Relaxed crystal structures

Sc4As3Te (Cmmm), relaxed in PBEsol:
{"group": "Cmmm", "cell": {"a": 7.822, "b": 11.008, "c": 3.882}, "sites": [["Sc", "4g", 0.2692, 0, 0], ["Sc", "4j", 0, 0.2589, 0.5], ["As", "2c", 0.5, 0, 0.5], ["As", "4e", 0.25, 0.25, 0], ["Te", "2d", 0, 0, 0.5]]}
